Relaxed point defects in MgZn3Te4 (P-43m)

Each is one defect in a periodic cell, named by the atoms that it adds and removes. Nearby atoms may have rearranged, and its site needn't be the most stable one. Unless it was free, the lattice is the bulk crystal's, which may come from another functional.

One interstitial H atom (HMg6Te24Zn18, charge +1), loosely relaxed in r2SCAN+rVV10:
49
Lattice="-6.1742 -6.1742 6.1742 -6.1742 6.1742 6.1742 -6.1742 0 -12.3485" pbc="T T T"
Te -7.812 1.541 -7.722
Zn -9.135 -3.003 -6.301
Mg -12.339 0.023 -6.182
Mg -6.145 0.003 -6.153
Zn -9.287 3.091 -6.146
Te -10.504 -4.81 -4.832
Te -7.753 -1.583 -4.585
Te -10.771 1.594 -4.581
H -11.425 -3.77 -3.852
Zn -6.155 -3.074 -3.081
Zn -9.252 0.022 -3.113
Zn -3.084 -0.009 -3.082
Zn -12.334 3.106 -3.097
Zn -6.159 3.064 -3.062
Zn -12.735 -2.732 -2.74
Te -7.754 -4.572 -1.588
Te -10.73 -1.58 -1.577
Te -4.582 -1.58 -1.579
Te -13.891 1.56 -1.629
Te -7.771 1.585 -1.586
Te -10.761 4.579 -1.574
Zn -9.256 -3.119 0.035
Mg -12.318 0.022 0.022
Mg -6.186 -0.006 -0.009
Zn -9.253 3.078 0.017
Te -10.757 -4.593 1.606
Te -13.889 -1.622 1.569
Te -7.774 -1.577 1.582
Te -1.604 -1.597 1.601
Te -10.754 1.598 1.606
Te -4.617 1.586 1.585
Te -7.763 4.593 1.589
Zn -3.125 -0.004 3.048
Zn -6.187 -3.067 3.071
Zn -9.261 -0.004 3.095
Zn -6.192 3.091 3.081
Zn -15.32 -0.11 3.169
Te -7.775 -4.56 4.572
Te -10.772 -1.578 4.589
Te -4.598 -1.578 4.58
Te -7.762 1.59 4.587
Te -4.581 4.578 4.58
Mg -6.282 6.099 6.088
Zn -9.317 -3.12 6.155
Mg -12.356 0.001 6.18
Zn -9.268 3.078 6.166
Te -7.829 -1.543 7.713
Te -10.787 1.609 7.756
Zn -9.316 0.036 9.253

One interstitial H atom (HMg6Te24Zn18, charge -1), loosely relaxed in r2SCAN+rVV10:
49
Lattice="-6.1742 -6.1742 6.1742 -6.1742 6.1742 6.1742 -6.1742 0 -12.3485" pbc="T T T"
Te -7.736 -1.544 -10.783
Zn -9.241 0.013 -9.268
Te -7.742 1.579 -7.745
Mg -12.308 -6.12 -6.157
Zn -9.266 -3.04 -6.207
Mg -12.324 0.007 -6.15
Zn -9.251 3.071 -6.163
Mg -6.161 0.009 -6.122
Te -13.914 -1.597 -4.581
Te -7.839 -1.509 -4.578
Te -10.747 1.586 -4.557
Te -10.739 -4.548 -4.55
Zn -6.156 3.029 -3.065
Zn -12.361 3.104 -3.111
Zn -12.315 -3.054 -3.024
Zn -9.323 -0.008 -2.964
Zn -3.096 -0.048 -2.987
Te -4.643 -1.671 -1.692
Te -13.973 1.625 -1.666
Te -16.918 -1.571 -1.57
Te -7.843 -4.604 -1.52
Te -7.724 1.567 -1.536
Te -10.8 4.546 -1.536
Te -10.902 -1.475 -1.441
Zn -9.32 -3.016 0.01
Mg -6.051 -0.049 -0.04
Zn -9.178 3.126 0.016
Mg -12.535 0.257 0.26
H -13.699 1.388 1.372
Te -10.713 -4.596 1.619
Te -7.707 -1.584 1.564
Te -10.549 1.597 1.629
Te -4.573 1.607 1.595
Te -7.701 4.651 1.599
Te -13.953 -1.669 1.652
Zn -12.969 2.383 2.389
Zn -6.144 -3.103 3.039
Zn -15.466 -0.051 3.136
Zn -9.147 -0.027 3.129
Zn -6.166 3.111 3.09
Te -4.612 -1.557 4.546
Te -7.726 -4.567 4.582
Te -10.734 -1.584 4.577
Te -7.71 1.615 4.629
Mg -12.308 0.039 6.148
Zn -9.276 3.2 6.107
Zn -9.245 -3.088 6.172
Te -10.71 1.611 7.716
Zn -9.266 -0.005 9.229

One interstitial H atom (HMg6Te24Zn18, atomic moments summing to 0.6 μB), loosely relaxed in r2SCAN+rVV10:
49
Lattice="-6.1742 -6.1742 6.1742 -6.1742 6.1742 6.1742 -6.1742 0 -12.3485" pbc="T T T"
Te -10.779 -1.581 -7.737
Te -7.81 1.582 -7.723
Zn -9.151 -3.058 -6.272
Mg -6.18 0.014 -6.172
Zn -9.281 3.096 -6.159
Mg -12.367 0.006 -6.15
Te -10.383 -4.956 -4.943
Te -7.771 -1.576 -4.582
Te -10.762 1.592 -4.589
H -11.582 -3.74 -3.848
Zn -6.173 -3.057 -3.072
Zn -9.279 0.003 -3.084
Zn -3.072 -0.005 -3.074
Zn -6.14 3.032 -3.07
Zn -12.307 3.128 -3.126
Zn -12.547 -2.869 -2.911
Te -13.867 1.601 -1.672
Te -7.763 -4.561 -1.58
Te -4.58 -1.573 -1.572
Te -7.772 1.582 -1.582
Te -10.751 4.605 -1.584
Te -10.761 -1.524 -1.517
Zn -9.276 -3.084 0.017
Mg -12.375 0.049 0.037
Mg -6.195 -0.009 0.001
Zn -9.267 3.085 0.005
Te -10.741 -4.613 1.593
Te -13.86 -1.665 1.589
Te -7.782 -1.574 1.601
Te -1.609 -1.57 1.603
Te -10.773 1.617 1.613
Te -4.597 1.567 1.57
Te -7.759 4.58 1.594
Zn -6.19 -3.057 3.092
Zn -15.306 -0.094 3.125
Zn -9.279 0.008 3.1
Zn -3.118 0.01 3.103
Zn -6.178 3.05 3.067
Te -7.772 -4.557 4.595
Te -10.778 -1.585 4.593
Te -7.77 1.586 4.595
Te -4.607 4.549 4.553
Mg -6.235 6.11 6.104
Zn -9.286 -3.076 6.188
Mg -12.365 0.008 6.178
Zn -9.263 3.085 6.179
Te -7.856 -1.507 7.764
Te -10.804 1.623 7.759
Zn -9.333 0.052 9.274
